Relaxed structures: Ti4Fe2As3

In Ti4Fe2As3, a fraction x of the Ti atoms was replaced by Zr. Every composition used one cell of 9 atoms with 4 of these sites, and the atoms and the lattice relaxed.

Ti4Fe2As3 (Amm2), spin-polarized, relaxed in PBEsol:
{"group": "Amm2", "cell": {"a": 3.457, "b": 11.047, "c": 6.574}, "sites": [["As", "2a", 0, 0, 0.6097], ["As", "4e", 0.5, 0.171, 0.0826], ["Fe", "4e", 0.5, 0.1267, 0.7209], ["Ti", "2a", 0, 0, 0.9986], ["Ti", "2b", 0.5, 0, 0.3438], ["Ti", "4d", 0, 0.2038, 0.3777]]}

Ti4Fe2As3 (Amm2), spin-polarized, relaxed in HSE06 (doubtful):
{"group": "Amm2", "cell": {"a": 3.507, "b": 11.463, "c": 6.617}, "sites": [["As", "2a", 0, 0, 0.393], ["As", "4e", 0.5, 0.1648, 0.9144], ["Fe", "4e", 0.5, 0.1325, 0.285], ["Ti", "2a", 0, 0, 0.0055], ["Ti", "2b", 0.5, 0, 0.658], ["Ti", "4d", 0, 0.203, 0.6151]]}

ZrTi3Fe2As3 (Amm2), spin-polarized, relaxed in PBEsol:
{"group": "Amm2", "cell": {"a": 3.517, "b": 11.159, "c": 6.674}, "sites": [["As", "2a", 0, 0, 0.6003], ["As", "4e", 0.5, 0.1767, 0.0879], ["Fe", "4e", 0.5, 0.1248, 0.7192], ["Ti", "2b", 0.5, 0, 0.3448], ["Ti", "4d", 0, 0.2048, 0.3793], ["Zr", "2a", 0, 0, 0.9966]]}

ZrTi3Fe2As3 (Amm2), spin-polarized, relaxed in HSE06 (doubtful):
{"group": "Amm2", "cell": {"a": 3.569, "b": 11.771, "c": 6.656}, "sites": [["As", "2a", 0, 0, 0.4096], ["As", "4e", 0.5, 0.1698, 0.9092], ["Fe", "4e", 0.5, 0.1307, 0.2946], ["Ti", "2b", 0.5, 0, 0.6621], ["Ti", "4d", 0, 0.1988, 0.5966], ["Zr", "2a", 0, 0, 0.013]]}

Zr2Ti2Fe2As3 (Amm2), relaxed in PBEsol:
{"group": "Amm2", "cell": {"a": 3.742, "b": 10.886, "c": 6.621}, "sites": [["As", "2a", 0, 0, 0.6227], ["As", "4e", 0.5, 0.1632, 0.0806], ["Fe", "4e", 0.5, 0.1216, 0.7145], ["Ti", "2a", 0, 0, 0.0029], ["Ti", "2b", 0.5, 0, 0.362], ["Zr", "4d", 0, 0.2109, 0.3684]]}

Zr2Ti2Fe2As3 (Amm2), relaxed in HSE06:
{"group": "Amm2", "cell": {"a": 3.9, "b": 10.697, "c": 6.524}, "sites": [["As", "2a", 0, 0, 0.632], ["As", "4e", 0.5, 0.1606, 0.0798], ["Fe", "4e", 0.5, 0.1242, 0.7054], ["Ti", "2a", 0, 0, 0.0112], ["Ti", "2b", 0.5, 0, 0.3797], ["Zr", "4d", 0, 0.2154, 0.3606]]}

Zr3TiFe2As3 (Amm2), spin-polarized, relaxed in PBEsol:
{"group": "Amm2", "cell": {"a": 3.636, "b": 11.457, "c": 6.793}, "sites": [["As", "2a", 0, 0, 0.6041], ["As", "4e", 0.5, 0.169, 0.087], ["Fe", "4e", 0.5, 0.1238, 0.7167], ["Ti", "2b", 0.5, 0, 0.3489], ["Zr", "2a", 0, 0, 0.9956], ["Zr", "4d", 0, 0.2067, 0.3792]]}

Zr3TiFe2As3 (Amm2), spin-polarized, relaxed in HSE06:
{"group": "Amm2", "cell": {"a": 3.675, "b": 12.089, "c": 6.783}, "sites": [["As", "2a", 0, 0, 0.4061], ["As", "4e", 0.5, 0.1638, 0.9094], ["Fe", "4e", 0.5, 0.1281, 0.2939], ["Ti", "2b", 0.5, 0, 0.6574], ["Zr", "2a", 0, 0, 0.0135], ["Zr", "4d", 0, 0.2002, 0.6009]]}

Zr4Fe2As3 (Amm2), spin-polarized, relaxed in PBEsol:
{"group": "Amm2", "cell": {"a": 3.668, "b": 11.537, "c": 6.986}, "sites": [["As", "2a", 0, 0, 0.6171], ["As", "4e", 0.5, 0.1718, 0.0815], ["Fe", "4e", 0.5, 0.1251, 0.7216], ["Zr", "2a", 0, 0, 0.9949], ["Zr", "2b", 0.5, 0, 0.3509], ["Zr", "4d", 0, 0.209, 0.3727]]}

Zr4Fe2As3 (Amm2), spin-polarized, relaxed in HSE06 (doubtful):
{"group": "Amm2", "cell": {"a": 3.699, "b": 12.328, "c": 6.935}, "sites": [["As", "2a", 0, 0, 0.3943], ["As", "4e", 0.5, 0.1667, 0.9158], ["Fe", "4e", 0.5, 0.1296, 0.293], ["Zr", "2a", 0, 0, 0.0151], ["Zr", "2b", 0.5, 0, 0.6591], ["Zr", "4d", 0, 0.2012, 0.5997]]}
